Relaxed surfaces of Mg3RhIn (Cmcm)

Miller indices refer to the conventional cell with roughly a = 4.5 Å, b = 9.9 Å, c = 8.9 Å. A slab's termination, or an adsorbate's site, needn't be the most stable one. Unless it was free, the lattice is the bulk crystal's, which may come from another functional.

A (021) slab (6 In, 18 Mg and 6 Rh atoms), relaxed in r2SCAN with the first 12 atoms held:
30
Lattice="4.4408 0 0 2.2204 10.1689 0 0 0 26.8704" pbc="T T F"
Mg 2.22 2.561 11.071
Mg 4.441 9.51 11.485
In 2.22 7.185 11.876
Mg 4.441 4.86 12.268
Mg 4.441 1.64 12.682
Rh 2.22 0.66 13.861
In 2.22 3.298 14.034
Mg 4.441 7.455 13.998
Mg 2.22 9.31 14.069
Rh 2.22 5.936 14.207
Mg 4.441 4.956 15.386
Mg 4.441 1.736 15.8
Mg 2.22 7.014 7.403
In 4.441 4.966 7.504
Mg 2.22 2.753 8.19
Mg 4.441 9.403 8.338
In 4.441 0.918 9.461
Rh 2.22 8.445 9.548
Rh 4.441 3.544 9.796
Mg 2.22 5.114 9.806
Mg 4.441 6.947 9.805
In 4.441 9.704 16.271
Mg 2.22 7.241 16.584
Mg 2.22 3.801 17.035
Rh 4.441 2.858 18.102
Rh 4.441 8.059 18.329
Mg 2.22 10.086 18.361
In 4.441 5.443 18.547
Mg 2.22 1.881 19.152
Mg 2.22 7.44 19.623

A (021) slab (12 In, 36 Mg and 12 Rh atoms), relaxed in r2SCAN with the first 22 atoms held:
60
Lattice="8.8815 0 0 2.2204 10.1689 0 0 0 27.2847" pbc="T T F"
Mg 4.441 9.51 11.485
Mg 8.882 9.51 11.485
In 2.22 7.185 11.876
In 6.661 7.185 11.876
Mg 4.441 4.86 12.268
Mg 8.882 4.86 12.268
Mg 4.441 1.64 12.682
Mg 8.882 1.64 12.682
Rh 2.22 0.66 13.861
Rh 6.661 0.66 13.861
In 2.22 3.298 14.034
In 6.661 3.298 14.034
Mg 4.441 7.455 13.998
Mg 8.882 7.455 13.998
Mg 2.22 9.31 14.069
Mg 6.661 9.31 14.069
Rh 2.22 5.936 14.207
Rh 6.661 5.936 14.207
Mg 4.441 4.956 15.386
Mg 8.882 4.956 15.386
Mg 4.441 1.736 15.8
Mg 8.882 1.736 15.8
Mg 2.225 7.107 7.381
In 4.323 5.018 7.49
In 9.005 5.012 7.476
Mg 2.235 2.698 8.243
Mg 6.646 2.715 8.209
Mg 8.849 9.41 8.343
Mg 4.473 9.426 8.363
In 4.459 0.942 9.48
In 8.863 0.95 9.491
Mg 6.663 5.257 9.552
Rh 2.216 8.48 9.556
Rh 4.461 3.598 9.75
Rh 8.862 3.588 9.735
Rh 6.667 8.482 9.674
Mg 2.219 5.108 9.848
Mg 4.43 6.975 9.799
Mg 8.893 6.971 9.798
Mg 2.225 2.538 11.111
Mg 6.659 2.693 11.105
In 4.405 9.611 16.172
In 8.919 9.605 16.171
Mg 2.226 7.189 16.601
Mg 6.66 7.194 16.583
Mg 2.233 3.538 16.988
Mg 6.646 3.577 16.985
Rh 4.447 2.923 18.349
Rh 8.87 2.908 18.252
Rh 4.315 8.135 18.289
Rh 9.004 8.115 18.281
Mg 8.887 0.038 18.427
In 8.842 5.512 18.645
Mg 2.959 0.649 18.72
Mg 5.933 0.643 18.711
In 4.484 5.534 18.686
Mg 6.662 8.009 19.436
Mg 2.215 7.526 19.686
Mg 2.139 3.316 19.788
Mg 6.73 3.307 19.795

A (100) slab (10 In, 30 Mg and 10 Rh atoms), relaxed in r2SCAN:
50
Lattice="8.8912 0 0 0 9.87 0 0 0 23.2215" pbc="T T F"
In 0 0 7.038
In 4.446 0 7.038
Mg 0.618 2.896 7.139
Mg 3.827 2.896 7.139
Mg 5.064 6.974 7.139
Mg 8.273 6.974 7.139
Rh 6.668 1.465 7.348
Rh 2.223 8.405 7.348
Mg 6.668 4.13 7.573
Mg 2.223 5.74 7.573
Mg 2.223 0.75 9.291
Rh 2.223 3.466 9.261
Rh 6.668 6.404 9.261
Mg 6.668 9.12 9.291
Mg 5.223 1.957 9.446
Mg 8.113 1.957 9.446
Mg 0.778 7.913 9.446
Mg 3.668 7.913 9.446
In 0 4.935 9.49
In 4.446 4.935 9.49
In 0 0 11.611
In 4.446 0 11.611
Rh 6.668 1.432 11.611
Mg 0.834 2.958 11.611
Mg 3.612 2.958 11.611
Mg 6.668 4.13 11.611
Mg 2.223 5.74 11.611
Mg 5.28 6.912 11.611
Mg 8.057 6.912 11.611
Rh 2.223 8.438 11.611
In 0 4.935 13.731
In 4.446 4.935 13.731
Mg 5.223 1.957 13.775
Mg 8.113 1.957 13.775
Mg 0.778 7.913 13.775
Mg 3.668 7.913 13.775
Mg 2.223 0.75 13.931
Mg 6.668 9.12 13.931
Rh 2.223 3.466 13.961
Rh 6.668 6.404 13.961
Mg 6.668 4.13 15.648
Mg 2.223 5.74 15.648
Rh 6.668 1.465 15.874
Rh 2.223 8.405 15.874
Mg 0.618 2.896 16.082
Mg 3.827 2.896 16.082
Mg 5.064 6.974 16.082
Mg 8.273 6.974 16.082
In 0 0 16.183
In 4.446 0 16.183

A (010) slab (6 In, 18 Mg and 6 Rh atoms), relaxed in r2SCAN:
30
Lattice="4.4408 0 0 0 8.8912 0 0 0 28.183" pbc="T T F"
Mg 0 0.794 7.187
Mg 0 3.651 7.187
Rh 2.22 2.223 7.925
Mg 0 6.668 8.649
In 2.22 4.603 8.958
In 2.22 8.734 8.958
Mg 0 2.223 9.944
Rh 2.22 6.668 10.595
Mg 0 5.235 11.204
Mg 0 8.102 11.204
Mg 2.22 0.802 12.042
Mg 2.22 3.644 12.042
Rh 0 2.223 12.646
Mg 2.22 6.668 13.331
In 0 0 14.091
In 0 4.446 14.091
Mg 2.22 2.223 14.852
Rh 0 6.668 15.537
Mg 2.22 5.247 16.141
Mg 2.22 8.09 16.141
Mg 0 0.789 16.979
Mg 0 3.656 16.979
Rh 2.22 2.223 17.588
Mg 0 6.668 18.239
In 2.22 0.157 19.225
In 2.22 4.288 19.225
Mg 0 2.223 19.534
Rh 2.22 6.668 20.258
Mg 0 5.24 20.996
Mg 0 8.097 20.996

A (130) slab (8 In, 24 Mg and 8 Rh atoms), relaxed in r2SCAN:
40
Lattice="8.29 0 0 0 8.8912 0 0 0 24.5708" pbc="T T F"
Rh 5.146 6.668 7.73
Mg 7.76 6.668 7.851
Mg 3.016 5.21 7.969
Mg 3.016 8.127 7.969
In 5.809 0.263 8.144
In 5.809 4.183 8.144
Mg 0.531 0.773 8.593
Mg 0.531 3.673 8.593
Mg 3.525 2.223 9.198
Rh 6.787 2.223 9.545
Rh 1.411 6.668 9.565
Mg 4.666 6.668 10.278
Mg 7.605 5.219 10.679
Mg 7.605 8.118 10.679
In 2.298 4.511 10.935
In 2.298 8.826 10.935
Mg 5.283 0.811 11.264
Mg 5.283 3.635 11.264
Mg 0.146 2.223 11.642
Rh 3.113 2.223 12.084
Rh 6.223 6.668 12.487
Mg 0.901 6.668 12.929
Mg 4.053 5.256 13.307
Mg 4.053 8.081 13.307
In 7.038 0.065 13.636
In 7.038 4.38 13.636
Mg 1.731 0.774 13.892
Mg 1.731 3.672 13.892
Mg 4.671 2.223 14.293
Rh 7.926 2.223 15.006
Rh 2.55 6.668 15.026
Mg 5.811 6.668 15.372
Mg 0.515 5.219 15.978
Mg 0.515 8.118 15.978
In 3.527 4.709 16.427
In 3.527 8.628 16.427
Mg 6.32 0.765 16.602
Mg 6.32 3.681 16.602
Mg 1.577 2.223 16.72
Rh 4.191 2.223 16.841

A (110) slab (6 In, 18 Mg and 6 Rh atoms), relaxed in r2SCAN:
30
Lattice="5.4115 0 0 0 8.8912 0 0 0 25.8442" pbc="T T F"
Mg 5.017 6.668 7.65
Mg 0.875 0.669 7.677
Mg 0.875 3.777 7.677
Rh 2.223 6.668 8.391
In 3.526 0.088 8.741
In 3.526 4.358 8.741
Rh 4.955 2.223 9.44
Mg 0.881 5.224 10.144
Mg 0.881 8.113 10.144
Mg 1.981 2.223 10.564
Mg 3.412 6.668 11.136
Mg 4.48 0.796 11.694
Mg 4.48 3.649 11.694
Rh 0.444 6.668 12.36
In 1.767 0 12.922
In 1.767 4.446 12.922
Rh 3.091 2.223 13.484
Mg 4.466 5.242 14.15
Mg 4.466 8.095 14.15
Mg 0.122 2.223 14.708
Mg 1.553 6.668 15.281
Mg 2.654 0.778 15.701
Mg 2.654 3.667 15.701
Rh 3.991 6.668 16.405
In 0.009 4.533 17.103
In 0.009 8.804 17.103
Rh 1.312 2.223 17.453
Mg 3.929 2.223 18.194
Mg 2.659 5.115 18.167
Mg 2.659 8.222 18.167

A (001) slab (8 In, 24 Mg and 8 Rh atoms), relaxed in r2SCAN:
40
Lattice="5.4115 0 0 1.7673 8.0995 0 0 0 32.1223" pbc="T T F"
In 6.897 7.997 7.418
Mg 4.424 6.638 7.814
Mg 0.787 2.914 7.965
Rh 1.294 0.609 9.339
Mg 3.619 1.921 9.302
Mg 1.937 5.52 9.322
Rh 4.8 4.57 9.473
Mg 4.474 6.897 10.699
Mg 0.834 2.798 10.821
In 7.129 8.06 11.509
In 3.507 4.039 11.669
Mg 2.634 1.179 12.431
Mg 6.209 5.239 12.394
Mg 5.19 2.314 13.84
Mg 3.38 6.421 13.8
Rh 5.894 7.519 13.8
Rh 2.239 3.445 13.887
Mg 6.274 5.277 15.249
Mg 2.693 1.192 15.302
In 1.774 8.092 16.048
In 3.583 4.057 16.074
Mg 0.896 2.858 16.82
Mg 4.495 6.872 16.873
Rh 1.35 0.605 18.235
Mg 3.81 1.736 18.283
Rh 4.874 4.63 18.322
Mg 1.976 5.728 18.322
Mg 0.956 2.871 19.691
Mg 4.559 6.91 19.729
In 0.082 0.011 20.454
In 3.639 4.089 20.613
Mg 2.756 1.251 21.302
Mg 6.294 5.252 21.423
Rh 5.968 7.579 22.65
Mg 5.382 2.129 22.82
Rh 2.296 3.441 22.783
Mg 3.42 6.629 22.801
Mg 2.802 1.136 24.158
Mg 6.344 5.511 24.308
In 3.871 4.152 24.704

A (011) slab (8 In, 24 Mg and 8 Rh atoms), relaxed in r2SCAN:
40
Lattice="4.4408 0 0 0 13.2842 0 0 0 27.0166" pbc="T T F"
Mg 0 4.565 7.581
Mg 2.22 9.284 7.732
Mg 0 11.752 7.875
In 2.22 0.533 8.399
Rh 2.22 3.166 8.358
In 0 7.354 8.494
Mg 0 2.333 9.317
Rh 2.22 11.346 9.266
Mg 2.22 5.441 9.687
Mg 0 9.957 10.078
Mg 2.22 8.276 10.617
Mg 0 12.944 10.8
Mg 2.22 2.398 11.019
Rh 0 6.938 11.22
In 0 4.366 11.731
In 2.22 10.99 11.925
Rh 0 1.827 12.446
Mg 2.22 6.35 12.652
Mg 0 8.941 13.054
Mg 2.22 0.46 13.165
Mg 0 11.923 13.851
Mg 2.22 3.441 13.962
Mg 0 6.033 14.365
Rh 2.22 10.555 14.571
In 0 1.392 15.092
In 2.22 8.016 15.286
Rh 2.22 5.444 15.796
Mg 0 9.984 15.997
Mg 2.22 12.723 16.217
Mg 0 4.106 16.4
Mg 2.22 2.425 16.939
Mg 0 6.941 17.33
Mg 2.22 10.049 17.699
Rh 0 1.036 17.75
In 2.22 5.028 18.523
In 0 11.849 18.617
Rh 0 9.216 18.658
Mg 2.22 0.63 19.142
Mg 0 3.098 19.285
Mg 2.22 7.817 19.436

A (023) slab (20 In, 60 Mg and 20 Rh atoms), relaxed in r2SCAN:
100
Lattice="8.8815 0 0 2.2204 17.2696 0 0 0 27.0437" pbc="T T F"
Rh 4.129 13.343 7.898
Rh 9.225 13.356 7.908
In 2.254 15.312 7.949
Mg 6.651 8.588 8.106
Mg 2.236 8.687 8.144
Mg 6.677 13.02 8.073
Mg 4.44 2.749 8.335
Mg 8.875 2.961 8.294
In 4.522 10.781 8.283
In 8.813 10.791 8.258
Mg 4.426 6.181 8.426
Mg 8.896 6.201 8.401
Mg 5.088 15.693 8.568
Mg 8.313 15.715 8.612
Mg 2.155 1.258 9.1
Mg 6.716 1.299 9.152
Mg 2.232 12.475 9.276
In 2.249 4.3 9.484
In 6.629 4.333 9.481
Rh 8.873 8.502 9.54
Rh 4.454 8.493 9.594
Rh 8.871 0.048 9.87
Rh 4.444 0.159 9.91
Mg 2.22 7.106 10.528
Mg 4.66 12.994 10.51
Mg 8.678 12.965 10.519
Mg 6.661 7.149 10.554
Mg 6.647 10.311 10.768
Mg 2.249 10.105 10.907
In 2.212 14.95 11.102
In 6.67 15.029 11.144
Mg 8.892 2.392 11.279
Mg 4.43 2.455 11.305
Mg 8.874 5.436 11.369
Mg 4.447 5.49 11.407
Mg 4.429 16.997 11.409
Mg 8.891 17.008 11.439
Rh 2.214 12.552 12.081
In 8.863 8.429 12.178
Rh 6.669 12.623 12.247
Rh 2.227 4.297 12.267
Rh 6.655 4.287 12.273
In 4.462 8.424 12.273
Mg 4.43 11.392 12.975
Mg 8.893 11.366 13.012
Mg 2.226 17.117 13.227
Mg 6.655 17.159 13.245
Mg 4.473 14.494 13.37
Mg 8.851 14.496 13.364
In 2.22 1.942 13.522
In 6.661 1.942 13.522
Mg 2.188 6.659 13.674
Mg 6.691 6.658 13.679
Mg 4.436 4.036 13.817
Mg 8.888 3.995 13.798
Mg 6.65 9.787 14.032
Mg 2.231 9.761 14.069
Rh 8.874 8.531 14.797
In 2.2 12.729 14.77
Rh 4.434 16.856 14.777
Rh 8.888 16.866 14.771
In 6.68 12.725 14.865
Rh 4.447 8.602 14.963
Mg 6.651 4.145 15.605
Mg 2.232 4.157 15.634
Mg 2.214 15.664 15.637
Mg 8.892 1.428 15.738
Mg 6.668 15.718 15.675
Mg 4.43 1.491 15.764
In 8.873 6.124 15.899
In 4.449 6.204 15.942
Mg 4.412 11.048 16.137
Mg 8.896 10.842 16.276
Mg 2.001 8.16 16.534
Mg 6.865 8.189 16.525
Mg 4.442 14.047 16.515
Mg 8.881 14.004 16.49
Rh 8.878 3.725 17.134
Rh 4.452 3.836 17.174
Rh 2.208 12.661 17.449
Rh 6.67 12.651 17.504
In 8.914 16.82 17.563
In 4.412 16.854 17.559
Mg 4.429 8.678 17.767
Mg 2.286 2.626 17.943
Mg 6.606 2.585 17.892
Mg 7.23 5.438 18.431
Mg 1.573 5.46 18.476
Mg 2.235 14.972 18.618
Mg 6.647 14.953 18.642
Mg 8.882 1.134 18.709
Mg 4.448 0.923 18.75
In 2.139 10.372 18.761
In 6.73 10.363 18.786
Mg 4.425 12.466 18.9
Mg 8.892 12.566 18.938
Mg 8.866 8.133 18.971
In 4.407 5.841 19.094
Rh 2.532 7.81 19.145
Rh 6.318 7.797 19.136

A (132) slab (10 In, 30 Mg and 10 Rh atoms), relaxed in r2SCAN:
50
Lattice="8.29 0 0 -1.1536 10.3444 0 0 0 24.7117" pbc="T T F"
Mg 3.201 9.494 7.222
Mg 1.775 5.985 7.266
Mg 6.306 9.19 7.359
In 1.105 1.164 7.51
In 4.555 6.619 7.759
Mg 6.445 1.946 7.9
Rh 0.776 8.998 7.922
Rh 0.433 3.641 8.239
Mg 3.205 3.405 8.467
Mg -0.643 6.84 8.468
Mg 6.394 4.472 9.363
Mg 2.41 7.841 9.737
Mg 2.97 0.566 9.854
In 4.698 10.137 9.943
Rh 5.608 7.627 10.017
Mg -0.596 9.361 10.027
Rh 5.027 2.36 10.178
In 1.074 5.107 10.245
Mg -0.157 2.121 10.532
Mg 4.114 5.497 10.78
Mg 2.862 2.973 11.594
Mg 7.144 6.489 11.986
Mg 4.179 7.934 12.22
Rh 1.43 0.87 12.334
In 5.875 3.589 12.356
Rh 2.031 6.307 12.377
In 1.154 8.761 12.356
Mg 6.418 9.588 12.491
Mg 4.606 0.688 12.726
Mg 0.598 4.205 13.118
Mg 7.637 1.681 13.932
Mg 3.617 5.056 14.18
In 2.387 2.071 14.467
Rh 6.724 4.817 14.534
Mg 2.903 8.16 14.684
Rh 4.989 9.895 14.694
In 5.9 7.385 14.769
Mg 0.491 6.611 14.857
Mg -0.103 9.681 14.974
Mg 5.357 2.706 15.349
Mg 4.103 0.337 16.244
Mg 0.256 3.773 16.245
Rh 3.028 3.537 16.473
Mg 5.306 5.232 16.811
Rh 1.531 8.524 16.79
In 7.196 0.558 16.953
In 2.356 6.014 17.202
Mg 1.686 1.192 17.445
Mg 4.291 8.332 17.353
Mg -0.894 8.028 17.49

A (131) slab (10 In, 30 Mg and 10 Rh atoms), relaxed in r2SCAN with the first 18 atoms held:
50
Lattice="8.29 0 0 3.5682 9.2758 0 0 0 26.7007" pbc="T T F"
In 2.307 5.509 11.44
Mg 5.274 6.191 11.929
Rh 6.177 2.953 12.238
In 7.029 0.494 12.707
Mg 4.062 1.333 12.67
Mg 9.281 2.822 12.679
Mg 8.345 7.443 12.735
Mg 5.274 8.931 12.744
Rh 3.159 7.312 13.176
Mg 4.062 4.073 13.484
In 7.029 4.756 13.974
Mg 9.996 5.438 14.463
Rh 2.609 2.199 14.772
Mg 0.494 0.58 15.204
Mg 5.713 2.068 15.213
In 7.029 9.017 15.241
Mg 4.777 6.689 15.269
Mg 9.996 8.178 15.278
In 5.834 1.76 7.352
Mg 0.765 0.006 7.604
Mg 2.846 2.801 7.571
Rh 5.086 4.211 7.775
Mg 7.776 4.256 7.815
Mg 7.448 8.852 7.802
Mg 2.925 5.88 8.131
Rh 10.226 8.765 8.351
In 5.765 6.534 8.738
Mg 8.832 6.835 9.437
Rh 9.733 3.881 9.56
Mg 7.662 1.997 9.887
In 2.259 1.302 10.105
Mg 4.537 3.58 10.184
Mg 5.286 0.391 10.306
Mg 3.529 8.164 10.383
Rh 6.717 8.111 10.655
Mg 7.568 4.752 10.908
Rh 7.885 6.568 15.763
Mg 8.769 3.322 15.96
In 3.506 3.888 16.508
Mg 6.473 4.691 17.02
Rh 7.371 1.529 17.357
Mg 2.144 1.34 17.648
Mg 9.718 6.083 17.586
Mg 8.814 9.236 17.729
Mg 6.36 7.429 17.905
Rh 4.215 5.863 17.959
In 3.498 8.394 18.086
Mg 5.357 2.722 18.731
In 8.427 3.278 19.03
Mg 2.849 4.32 19.524

A (113) slab (20 In, 60 Mg and 20 Rh atoms), relaxed in r2SCAN:
100
Lattice="10.823 0 0 0.0548 15.0551 0 0 0 26.2984" pbc="T T F"
In 10.815 2.798 7.386
Mg 6.132 14.878 7.823
Mg 0.728 14.97 7.802
Mg 1.69 5.193 8.129
Mg 6.907 5.109 8.257
Mg 4.479 7.036 8.305
Mg 9.882 6.963 8.263
In 1.746 8.4 8.308
In 7.175 8.433 8.343
Mg 4.741 10.057 8.314
Mg 2.795 2.305 8.364
Mg 10.147 10.047 8.352
Mg 7.985 2.27 8.496
Rh 5.026 12.658 8.522
Rh 10.46 12.683 8.497
Mg 2.1 11.654 8.754
Mg 7.493 11.656 8.788
Rh 9.449 4.463 8.861
Rh 4.152 4.535 8.966
In 3.423 14.549 9.211
In 8.811 14.535 9.2
Mg 5.24 2.166 10.272
Mg 10.58 2.075 10.396
Rh 3.128 9.358 10.405
Rh 8.527 9.387 10.457
Mg 2.778 6.659 10.649
Mg 0.794 13.951 10.627
Mg 8.206 6.693 10.697
Mg 6.181 13.952 10.684
Mg 4.538 11.634 10.763
Mg 9.932 11.684 10.752
Rh 2.29 1.177 10.938
In 0.042 5.296 10.889
Rh 7.694 1.158 10.965
Mg 2.68 3.8 10.954
Mg 8.087 3.815 10.997
In 5.46 5.35 11.029
Mg 0.201 8.466 11.101
Mg 5.617 8.507 11.117
In 1.809 11.103 11.937
In 7.223 11.145 11.999
Mg 3.4 13.932 12.527
Mg 8.78 13.925 12.563
Mg 2.739 8.378 12.874
Mg 8.127 8.415 12.93
Mg 0.817 0.516 13.021
Rh 1.404 6.053 13.027
Mg 6.227 0.544 13.07
In 3.589 1.983 13.149
In 9.001 1.983 13.149
Rh 6.838 6.089 13.124
Mg 0.951 3.422 13.229
Rh 0.396 12.932 13.174
Mg 6.362 3.45 13.277
Rh 5.829 12.968 13.271
Mg 4.494 10.643 13.424
Mg 9.93 10.606 13.369
Mg 9.276 5.096 13.735
Mg 3.834 5.089 13.771
In 10.833 7.876 14.299
In 5.425 7.918 14.362
Mg 1.616 10.514 15.181
Mg 7.033 10.554 15.198
Mg 4.499 0.166 15.344
Mg 9.914 0.15 15.301
Rh 10.308 2.808 15.333
In 1.773 13.671 15.27
Rh 4.889 2.789 15.361
In 7.192 13.725 15.41
Mg 8.124 7.337 15.546
Mg 2.695 7.386 15.536
Mg 1.052 5.069 15.614
Mg 9.85 12.328 15.601
Mg 4.455 12.361 15.649
Mg 6.44 5.07 15.671
Rh 9.529 9.633 15.842
Mg 7.422 1.891 15.903
Rh 4.105 9.663 15.893
Mg 1.939 1.799 16.026
In 3.81 4.472 17.087
In 9.246 4.485 17.099
Rh 3.082 14.486 17.332
Rh 8.607 14.558 17.437
Mg 5.133 7.367 17.545
Mg 10.563 7.364 17.51
Mg 10.017 1.696 17.802
Rh 7.597 6.337 17.801
Rh 2.207 6.363 17.776
Mg 4.384 1.66 17.935
Mg 7.91 8.973 17.947
Mg 2.493 8.964 17.984
In 0.059 10.588 17.956
In 5.488 10.62 17.99
Mg 2.755 11.985 17.993
Mg 8.174 12.057 18.035
Mg 0.327 13.912 18.041
Mg 5.544 13.828 18.17
Mg 1.102 4.142 18.475
Mg 6.506 4.05 18.497
In 7.187 1.168 18.912

A (041) slab (20 In, 60 Mg and 20 Rh atoms), relaxed in r2SCAN with the first 34 atoms held:
100
Lattice="4.4408 0 0 0 36.9088 0 0 0 26.2281" pbc="T T F"
Mg 2.22 11.44 10.988
Mg 0 29.895 10.988
Rh 0 12.966 11.14
Rh 2.22 31.42 11.14
Mg 0 6.899 11.25
Mg 2.22 25.354 11.25
In 0 15.49 11.925
In 2.22 33.945 11.925
Mg 2.22 5.627 12.601
Mg 0 24.082 12.601
Rh 0 18.015 12.71
Rh 2.22 36.469 12.71
Mg 0 1.086 12.863
Mg 2.22 19.541 12.863
Mg 2.22 8.855 12.951
Mg 0 27.309 12.951
In 0 11.207 13.114
In 2.22 29.661 13.114
Mg 2.22 13.559 13.277
Mg 0 32.013 13.277
Mg 2.22 2.873 13.365
Mg 0 21.327 13.365
Rh 0 4.398 13.518
Rh 2.22 22.853 13.518
Mg 2.22 16.786 13.627
Mg 0 35.241 13.627
In 0 6.923 14.303
In 2.22 25.377 14.303
Mg 0 15.514 14.979
Mg 2.22 33.969 14.979
Rh 0 9.448 15.088
Rh 2.22 27.902 15.088
Mg 2.22 10.973 15.24
Mg 0 29.428 15.24
In 0 33.582 6.855
Mg 2.22 36.848 7.238
Mg 0 18.567 7.471
Mg 0 4.249 7.837
Mg 2.22 22.685 7.842
Rh 2.22 17.284 8.249
Rh 0 35.729 8.198
In 2.22 10.059 8.311
In 0 28.551 8.305
Mg 0 1.464 8.528
Mg 0 7.789 8.483
Mg 2.22 26.228 8.48
Mg 2.22 19.923 8.65
Mg 2.22 30.72 8.612
Mg 0 12.102 8.686
Mg 0 15.965 8.832
Rh 2.22 3.064 8.864
Rh 0 21.507 8.883
Mg 2.22 34.49 8.97
In 2.22 5.661 9.294
In 0 24.125 9.276
Mg 2.22 14.238 10.089
Mg 0 32.674 10.089
Rh 2.22 8.143 10.228
Rh 0 26.614 10.226
In 2.22 1.126 10.59
Mg 0 9.68 10.624
In 0 19.609 10.643
Mg 2.22 28.17 10.57
Mg 2.22 17.416 10.763
Mg 0 35.88 10.784
Mg 0 3.642 10.873
Mg 2.22 22.131 10.878
Mg 2.22 0.317 15.355
Mg 2.22 4.988 15.444
Mg 0 18.737 15.35
Mg 0 23.452 15.465
In 0 2.833 15.638
In 2.22 21.259 15.585
Mg 2.22 31.187 15.605
Mg 0 12.698 15.658
Rh 2.22 14.254 16.002
Rh 0 32.725 16.001
Mg 2.22 8.194 16.139
Mg 0 26.63 16.139
In 0 35.207 16.934
In 2.22 16.742 16.952
Mg 0 6.378 17.258
Rh 2.22 19.361 17.345
Rh 0 0.895 17.364
Mg 2.22 24.903 17.396
Mg 2.22 28.766 17.542
Mg 0 10.148 17.616
Mg 0 20.945 17.578
Mg 2.22 2.495 17.7
Mg 0 14.64 17.748
Mg 2.22 33.079 17.745
In 2.22 12.317 17.923
In 0 30.809 17.917
Rh 2.22 5.139 18.03
Rh 0 23.584 17.979
Mg 0 18.183 18.387
Mg 2.22 36.619 18.391
Mg 2.22 22.301 18.757
Mg 0 4.02 18.99
In 2.22 7.286 19.373

A (112) slab (8 In, 24 Mg and 8 Rh atoms), relaxed in r2SCAN:
40
Lattice="5.4115 0 0 -1.7673 12.0272 0 0 0 26.1789" pbc="T T F"
Mg 0.939 1.105 7.386
Rh 3.357 10.857 7.996
Mg 2.937 8.22 8.236
In 3.534 0.768 8.516
In -0.134 6.572 8.53
Mg 0.313 9.809 8.452
Mg 2.565 5.174 8.765
Mg -0.375 3.37 9.006
Rh 2.137 2.687 9.598
Mg 0.845 0.29 10.058
Rh 1.3 7.84 10.4
Mg 2.7 10.157 10.356
Mg 0.87 5.228 11.129
Mg 3.748 7.068 11.296
In 3.535 3.861 11.578
In -0.017 9.815 11.657
Mg 3.363 0.64 11.893
Mg 0.844 2.447 11.952
Rh -1.324 11.887 12.673
Mg 0.913 7.329 13.014
Mg 2.676 9.663 13.165
Rh -0.498 5.104 13.506
Mg 4.513 2.517 14.227
Mg 1.994 4.324 14.285
In 3.606 7.176 14.522
In 1.822 1.103 14.601
Mg -0.159 9.923 14.883
Mg 2.719 11.763 15.05
Mg 0.89 6.834 15.823
Rh 2.29 9.151 15.779
Mg 4.511 4.674 16.121
Rh 3.22 2.277 16.581
Mg 0.32 1.594 17.173
Mg 1.024 11.818 17.414
In 3.724 10.419 17.649
In 1.822 4.196 17.663
Mg 3.276 7.182 17.727
Mg 0.652 8.771 17.943
Rh 0.232 6.134 18.183
Mg 4.418 3.859 18.793

A (170) slab (16 In, 48 Mg and 16 Rh atoms), relaxed in r2SCAN with the first 40 atoms held:
80
Lattice="8.8912 0 0 0 16.3073 0 0 0 26.4756" pbc="T T F"
Mg 2.223 7.832 11.145
Mg 0.794 14.836 11.1
Mg 3.652 14.836 11.1
Rh 2.223 0.813 11.242
In 0 5.478 11.222
In 4.446 5.478 11.222
Rh 6.668 10.144 11.202
Mg 6.668 3.124 11.299
Mg 5.239 12.428 11.344
Mg 8.098 12.428 11.344
Mg 0.794 2.761 12.443
Mg 3.652 2.761 12.443
Mg 2.223 12.065 12.489
Rh 6.668 14.376 12.546
Rh 2.223 5.045 12.586
Mg 6.668 7.357 12.643
In 0 9.711 12.566
In 4.446 9.711 12.566
Mg 5.239 0.353 12.688
Mg 8.098 0.353 12.688
Mg 0.794 6.993 13.787
Mg 3.652 6.993 13.787
Mg 2.223 16.297 13.832
Rh 6.668 2.302 13.889
Rh 2.223 9.278 13.93
In 0 13.943 13.91
In 4.446 13.943 13.91
Mg 5.239 4.586 14.032
Mg 8.098 4.586 14.032
Mg 6.668 11.589 13.987
Mg 0.794 11.226 15.131
Mg 3.652 11.226 15.131
Mg 2.223 4.223 15.176
Rh 6.668 6.534 15.233
In 0 1.868 15.254
In 4.446 1.868 15.254
Rh 2.223 13.51 15.274
Mg 6.668 15.822 15.331
Mg 5.239 8.818 15.376
Mg 8.098 8.818 15.376
Mg 5.202 16.166 7.418
Mg 8.135 16.166 7.418
Rh 6.668 14.011 7.727
In 0.214 13.363 8.332
In 4.232 13.363 8.332
Mg 5.231 4.028 8.648
Mg 8.106 4.028 8.648
Rh 6.668 1.712 8.735
Mg 2.223 15.648 8.689
Mg 6.668 11.47 8.812
In 0.173 1.406 9.716
In 4.273 1.406 9.716
Mg 0.785 10.631 9.757
Mg 3.66 10.631 9.757
Mg 5.246 8.062 9.927
Mg 8.091 8.062 9.927
Rh 2.223 12.892 9.94
Rh 6.668 5.81 10.02
Mg 6.668 15.267 10.019
Mg 2.223 3.688 10.076
Mg 6.668 3.659 16.4
Rh 2.223 1.537 16.456
Mg 2.223 8.387 16.457
Rh 6.668 10.762 16.535
Mg 0.8 15.592 16.549
Mg 3.646 15.592 16.549
Mg 5.231 13.023 16.718
Mg 8.106 13.023 16.718
In 4.619 5.941 16.759
In 8.718 5.941 16.759
Rh 2.223 5.635 17.74
Mg 2.223 12.184 17.663
Mg 0.785 3.318 17.827
Mg 3.66 3.318 17.827
Mg 6.668 8.006 17.786
In 4.659 10.291 18.143
In 8.677 10.291 18.143
Rh 2.223 9.643 18.749
Mg 0.756 7.488 19.058
Mg 3.689 7.488 19.058
